Relaxed structures: Ni6Zn2N

In Ni6Zn2N, every Ni atom was replaced by Mg, Cu or Pt. Each began in the structure of Ni6Zn2N, and the atoms and the lattice relaxed within its symmetry.

Ni6Zn2N (P4/mmm), relaxed in SG4 (VASP):
{"group": "P4/mmm", "cell": {"a": 3.674, "c": 7.042}, "sites": [["N", "1a", 0, 0, 0], ["Ni", "2e", 0, 0.5, 0.5], ["Ni", "2f", 0, 0.5, 0], ["Ni", "2g", 0, 0, 0.2636], ["Zn", "2h", 0.5, 0.5, 0.2637]]}

Mg6Zn2N (P4/mmm), relaxed in PBEsol (our DFT code):
{"group": "P4/mmm", "cell": {"a": 4.251, "c": 8.587}, "sites": [["Mg", "2e", 0, 0.5, 0.5], ["Mg", "2f", 0, 0.5, 0], ["Mg", "2g", 0, 0, 0.2449], ["N", "1a", 0, 0, 0], ["Zn", "2h", 0.5, 0.5, 0.2666]]}

Mg6Zn2N (P4/mmm), relaxed in SG4 (VASP):
{"group": "P4/mmm", "cell": {"a": 4.249, "c": 8.591}, "sites": [["Mg", "2e", 0, 0.5, 0.5], ["Mg", "2f", 0, 0.5, 0], ["Mg", "2g", 0, 0, 0.2444], ["N", "1a", 0, 0, 0], ["Zn", "2h", 0.5, 0.5, 0.2661]]}

Mg6Zn2N (P4/mmm), relaxed in HSE06 (our DFT code):
{"group": "P4/mmm", "cell": {"a": 4.28, "c": 8.661}, "sites": [["Mg", "2e", 0, 0.5, 0.5], ["Mg", "2f", 0, 0.5, 0], ["Mg", "2g", 0, 0, 0.2425], ["N", "1a", 0, 0, 0], ["Zn", "2h", 0.5, 0.5, 0.2674]]}

Cu6Zn2N (P4/mmm), relaxed in PBEsol (our DFT code):
{"group": "P4/mmm", "cell": {"a": 3.715, "c": 7.631}, "sites": [["Cu", "2e", 0, 0.5, 0.5], ["Cu", "2f", 0, 0.5, 0], ["Cu", "2g", 0, 0, 0.2684], ["N", "1a", 0, 0, 0], ["Zn", "2h", 0.5, 0.5, 0.2744]]}

Cu6Zn2N (P4/mmm), relaxed in SG4 (VASP):
{"group": "P4/mmm", "cell": {"a": 3.723, "c": 7.636}, "sites": [["Cu", "2e", 0, 0.5, 0.5], ["Cu", "2f", 0, 0.5, 0], ["Cu", "2g", 0, 0, 0.268], ["N", "1a", 0, 0, 0], ["Zn", "2h", 0.5, 0.5, 0.2733]]}

Cu6Zn2N (P4/mmm), relaxed in HSE06 (our DFT code):
{"group": "P4/mmm", "cell": {"a": 3.754, "c": 7.859}, "sites": [["Cu", "2e", 0, 0.5, 0.5], ["Cu", "2f", 0, 0.5, 0], ["Cu", "2g", 0, 0, 0.2638], ["N", "1a", 0, 0, 0], ["Zn", "2h", 0.5, 0.5, 0.2779]]}

Pt6Zn2N (P4/mmm), unstable to distortion according to a learned potential, relaxed in PBEsol (our DFT code):
{"group": "P4/mmm", "cell": {"a": 4.036, "c": 7.874}, "sites": [["N", "1a", 0, 0, 0], ["Pt", "2e", 0, 0.5, 0.5], ["Pt", "2f", 0, 0.5, 0], ["Pt", "2g", 0, 0, 0.2648], ["Zn", "2h", 0.5, 0.5, 0.271]]}

Pt6Zn2N (P4/mmm), unstable to distortion according to a learned potential, relaxed in SG4 (VASP):
{"group": "P4/mmm", "cell": {"a": 4.033, "c": 7.86}, "sites": [["N", "1a", 0, 0, 0], ["Pt", "2e", 0, 0.5, 0.5], ["Pt", "2f", 0, 0.5, 0], ["Pt", "2g", 0, 0, 0.2651], ["Zn", "2h", 0.5, 0.5, 0.2694]]}

Pt6Zn2N (P4/mmm), unstable to distortion according to a learned potential, relaxed in HSE06 (our DFT code):
{"group": "P4/mmm", "cell": {"a": 4.056, "c": 7.893}, "sites": [["N", "1a", 0, 0, 0], ["Pt", "2e", 0, 0.5, 0.5], ["Pt", "2f", 0, 0.5, 0], ["Pt", "2g", 0, 0, 0.2633], ["Zn", "2h", 0.5, 0.5, 0.2729]]}

Pt6Zn2N (P4/mmm), held on the lattice of Ni6Zn2N, relaxed in r2SCAN (our DFT code):
{"group": "P4/mmm", "cell": {"a": 3.687, "c": 7.024}, "sites": [["N", "1a", 0, 0, 0], ["Pt", "2e", 0, 0.5, 0.5], ["Pt", "2f", 0, 0.5, 0], ["Pt", "2g", 0, 0, 0.2677], ["Zn", "2h", 0.5, 0.5, 0.2573]]}

Pt6Zn2N (P4/mmm), held on the lattice of Ni6Zn2N, relaxed in PBEsol (our DFT code):
{"group": "P4/mmm", "cell": {"a": 3.669, "c": 7.031}, "sites": [["N", "1a", 0, 0, 0], ["Pt", "2e", 0, 0.5, 0.5], ["Pt", "2f", 0, 0.5, 0], ["Pt", "2g", 0, 0, 0.2672], ["Zn", "2h", 0.5, 0.5, 0.2569]]}

Pt6Zn2N (P4/mmm), held on the lattice of Ni6Zn2N, relaxed in SG4 (VASP):
{"group": "P4/mmm", "cell": {"a": 3.674, "c": 7.042}, "sites": [["N", "1a", 0, 0, 0], ["Pt", "2e", 0, 0.5, 0.5], ["Pt", "2f", 0, 0.5, 0], ["Pt", "2g", 0, 0, 0.2676], ["Zn", "2h", 0.5, 0.5, 0.2566]]}

Pt6Zn2N (P4/mmm), held on the lattice of Ni6Zn2N, relaxed in HSE06 (our DFT code):
{"group": "P4/mmm", "cell": {"a": 3.7, "c": 7.014}, "sites": [["N", "1a", 0, 0, 0], ["Pt", "2e", 0, 0.5, 0.5], ["Pt", "2f", 0, 0.5, 0], ["Pt", "2g", 0, 0, 0.2672], ["Zn", "2h", 0.5, 0.5, 0.2579]]}
